Relaxed surfaces of BaO3 (Aea2)

Miller indices refer to the conventional cell with roughly a = 5.8 Å, b = 7.2 Å, c = 6.2 Å. A slab's termination, or an adsorbate's site, needn't be the most stable one. Unless it was free, the lattice is the bulk crystal's, which may come from another functional.

A (120) slab (16 Ba and 48 O atoms), relaxed in r2SCAN with the first 28 atoms held:
64
Lattice="7.5789 0 0 -2.2923 11.503 0 0 0 28.102" pbc="T T F"
O 2.506 1.6 11.916
O 5.15 7.351 11.916
O 5.507 0.221 12.145
O 0.571 5.972 12.145
O 1.944 2.792 12.513
Ba 3.192 5.507 12.513
O 4.588 8.543 12.513
Ba -1.743 11.259 12.513
O 5.252 3.821 12.882
O 0.316 9.573 12.882
O 0.674 2.442 13.111
O 3.317 8.194 13.111
Ba 4.138 1.589 14.051
O 5.534 4.625 14.051
Ba -0.797 7.341 14.051
O 0.598 10.377 14.051
O 2.106 5.267 14.991
O 4.75 11.018 14.991
O 5.107 3.888 15.22
O 0.171 9.639 15.22
O 6.48 0.707 15.589
Ba 0.149 3.423 15.589
O 1.544 6.459 15.589
Ba 2.792 9.174 15.589
O 2.209 1.737 15.957
O 4.852 7.488 15.957
O 5.209 0.358 16.186
O 0.273 6.109 16.186
O 5.213 9.475 8.282
Ba 6.723 0.642 8.394
O 5.546 3.182 8.615
O 4.846 4.435 8.683
O 0.551 8.987 8.665
O -0.286 10.019 9.007
O 0.731 1.878 9.416
Ba -1.357 7.157 9.528
O 4.678 9.487 9.503
Ba 3.065 2.533 9.576
O 0.879 5.693 9.834
O 4.597 0.352 9.96
O 4.741 4.85 10.082
O -0.675 9.919 10.283
Ba -0.472 3.567 10.922
O 1.036 6.62 10.922
O 5.411 1.04 10.954
Ba 2.165 9.399 11.002
O 2.652 2.44 17.111
O 5.279 8.196 17.131
Ba 3.716 5.238 17.166
Ba -1.334 10.98 17.426
O 1.605 8.689 17.891
O -0.363 2.502 17.991
O 2.519 1.656 18.241
O 4.835 7.444 18.283
O -0.508 3.829 18.375
O 5.716 4.154 18.588
O 1.108 9.876 18.571
Ba 5.08 1.173 18.699
Ba -0.173 6.791 18.69
O 4.207 10.775 18.985
O 2.333 5.988 19.238
O -0.031 9.51 19.336
Ba 3.269 8.791 19.873
O 1.832 6.538 20.388

A (120) slab (16 Ba and 48 O atoms), relaxed in r2SCAN with the first 28 atoms held:
64
Lattice="7.5789 0 0 -2.2923 11.503 0 0 0 28.102" pbc="T T F"
O 2.506 1.6 11.916
O 5.15 7.351 11.916
O 5.507 0.221 12.145
O 0.571 5.972 12.145
O 1.944 2.792 12.513
Ba 3.192 5.507 12.513
O 4.588 8.543 12.513
Ba -1.743 11.259 12.513
O 5.252 3.821 12.882
O 0.316 9.573 12.882
O 0.674 2.442 13.111
O 3.317 8.194 13.111
Ba 4.138 1.589 14.051
O 5.534 4.625 14.051
Ba -0.797 7.341 14.051
O 0.598 10.377 14.051
O 2.106 5.267 14.991
O 4.75 11.018 14.991
O 5.107 3.888 15.22
O 0.171 9.639 15.22
O 6.48 0.707 15.589
Ba 0.149 3.423 15.589
O 1.544 6.459 15.589
Ba 2.792 9.174 15.589
O 2.209 1.737 15.957
O 4.852 7.488 15.957
O 5.209 0.358 16.186
O 0.273 6.109 16.186
O 5.17 9.446 8.278
Ba 6.728 0.584 8.409
O 5.531 3.181 8.609
O 4.855 4.432 8.668
O 0.578 9.007 8.651
O -0.271 10.027 9.003
O 0.719 1.878 9.414
Ba -1.352 7.216 9.525
O 4.618 9.479 9.504
Ba 3.046 2.52 9.572
O 0.867 5.694 9.833
O 4.591 0.367 9.964
O 4.739 4.854 10.056
O -0.638 9.918 10.296
Ba -0.478 3.572 10.922
O 1.036 6.617 10.92
O 5.415 1.043 10.957
Ba 2.166 9.4 10.991
O 2.647 2.45 17.108
O 5.296 8.19 17.126
Ba 3.739 5.227 17.162
Ba -1.359 11.01 17.424
O -0.417 2.428 17.94
O 1.614 8.7 17.912
O 2.515 1.668 18.245
O 4.854 7.441 18.278
O -0.416 3.726 18.449
O 5.852 4.253 18.483
O 1.1 9.874 18.59
Ba 5.057 1.144 18.701
Ba -0.159 6.766 18.682
O 4.192 10.759 18.984
O 2.373 5.998 19.253
O -0.051 9.505 19.324
Ba 3.3 8.759 19.883
O 1.827 6.524 20.397

A (031) slab (20 Ba and 60 O atoms), relaxed in r2SCAN with the first 26 atoms held:
80
Lattice="10.1588 0 0 0 11.7258 0 0 0 27.2003" pbc="T T F"
O 4.537 0.545 11.734
O 4.537 6.408 11.734
O 5.699 0 12.402
O 5.699 5.863 12.402
Ba 5.534 2.931 12.465
O 8.233 3.477 12.548
Ba 5.534 8.794 12.465
O 8.233 9.34 12.548
O 1.579 2.386 12.859
O 1.579 8.249 12.859
O 2.741 2.931 13.527
O 2.741 8.794 13.527
Ba 2.576 0 13.59
Ba 2.576 5.863 13.59
O 5.275 5.318 13.673
O 5.275 11.18 13.673
O 8.78 0.545 13.984
O 8.78 6.408 13.984
O 9.941 0 14.653
Ba 9.776 2.931 14.715
O 9.941 5.863 14.653
Ba 9.776 8.794 14.715
O 2.317 3.477 14.799
O 2.317 9.34 14.799
O 5.822 2.386 15.11
O 5.822 8.249 15.11
O 6.421 0.548 7.806
Ba 7.432 3.063 8.218
O 3.295 2.343 8.468
O 3.293 8.446 8.513
O 6.835 0.171 9.046
O 9.429 3.988 8.978
O 6.5 5.088 9.127
Ba 4.24 11.642 9.139
Ba 4.32 5.921 9.152
O 4.339 2.853 9.26
O 4.371 8.866 9.327
O 0.367 0.169 9.431
O 0.64 6.434 9.522
Ba 1.13 2.82 10.115
Ba 1.233 8.925 10.23
O 1.472 11.676 10.306
O 3.804 3.549 10.377
O 1.592 5.908 10.368
O 7.588 8.406 10.53
O 3.825 9.427 10.553
O 7.524 2.269 10.719
Ba 8.384 5.679 10.735
Ba 8.418 11.578 11.217
O 8.699 8.737 11.327
O 8.665 2.712 11.446
O 0.987 5.258 11.458
O 0.951 11.19 11.571
O 6.921 2.993 15.795
O 9.496 5.333 15.915
Ba 6.801 5.869 15.873
O 6.886 8.813 15.894
O 9.535 11.201 15.921
Ba 6.928 0.086 16.193
O 2.811 0.514 16.247
O 2.547 6.448 16.196
O 3.811 5.908 16.709
Ba 3.707 8.709 16.924
Ba 3.686 2.953 16.993
O 6.475 3.467 17.049
O 3.854 11.639 17.019
O 6.314 9.323 17.118
O 0.891 2.908 17.187
O 10.063 8.162 17.662
Ba 0.852 5.355 18.038
Ba 0.584 0.388 18.134
O 3.596 5.491 18.06
O 3.296 11.019 18.158
O 0.954 8.685 18.345
O 8.285 11.489 18.324
O 7.7 6.795 18.37
O 1.461 2.861 18.541
O 8.883 6.812 18.947
Ba 7.94 9.398 19.235
O 0.543 9.556 19.325

A (031) slab (20 Ba and 60 O atoms), relaxed in r2SCAN with the first 26 atoms held:
80
Lattice="10.1588 0 0 0 11.7258 0 0 0 27.2003" pbc="T T F"
O 4.537 0.545 11.734
O 4.537 6.408 11.734
O 5.699 0 12.402
O 5.699 5.863 12.402
Ba 5.534 2.931 12.465
O 8.233 3.477 12.548
Ba 5.534 8.794 12.465
O 8.233 9.34 12.548
O 1.579 2.386 12.859
O 1.579 8.249 12.859
O 2.741 2.931 13.527
O 2.741 8.794 13.527
Ba 2.576 0 13.59
Ba 2.576 5.863 13.59
O 5.275 5.318 13.673
O 5.275 11.18 13.673
O 8.78 0.545 13.984
O 8.78 6.408 13.984
O 9.941 0 14.653
Ba 9.776 2.931 14.715
O 9.941 5.863 14.653
Ba 9.776 8.794 14.715
O 2.317 3.477 14.799
O 2.317 9.34 14.799
O 5.822 2.386 15.11
O 5.822 8.249 15.11
O 6.401 0.5 7.784
Ba 7.408 3.031 8.198
O 3.302 2.345 8.451
O 3.296 8.45 8.512
O 6.826 0.183 9.041
O 9.423 3.931 8.979
O 6.5 5.081 9.115
Ba 4.322 5.91 9.149
Ba 4.234 11.641 9.132
O 4.346 2.844 9.25
O 4.373 8.856 9.329
O 0.387 0.139 9.431
O 0.638 6.454 9.527
Ba 1.13 2.812 10.101
Ba 1.233 8.928 10.238
O 1.478 11.668 10.33
O 3.811 3.535 10.371
O 1.597 5.918 10.363
O 7.586 8.381 10.544
O 3.832 9.43 10.549
O 7.513 2.267 10.727
Ba 8.39 5.65 10.711
Ba 8.414 11.583 11.21
O 8.693 8.732 11.333
O 8.66 2.708 11.448
O 1.001 5.248 11.447
O 0.936 11.191 11.588
O 6.898 2.986 15.821
O 9.49 5.318 15.887
Ba 6.814 5.885 15.934
O 6.892 8.793 15.895
O 9.533 11.232 15.924
O 2.782 0.548 16.234
O 2.611 6.438 16.213
Ba 6.932 0.044 16.27
O 3.815 5.897 16.819
Ba 3.691 8.757 16.943
O 3.89 11.703 16.941
Ba 3.651 2.971 17.018
O 6.429 3.456 17.063
O 0.793 2.926 17.214
O 6.34 9.233 17.153
O 0.036 8.181 17.412
O 1.044 9.021 17.942
Ba 0.691 5.478 18.09
O 3.491 5.454 18.129
O 3.437 11.136 18.144
Ba 0.615 0.316 18.156
O 8.038 6.384 18.302
O 8.362 11.336 18.311
O 1.379 2.878 18.525
Ba 8.182 9.081 19.097
O 0.719 9.453 19.22
O 8.731 6.45 19.458
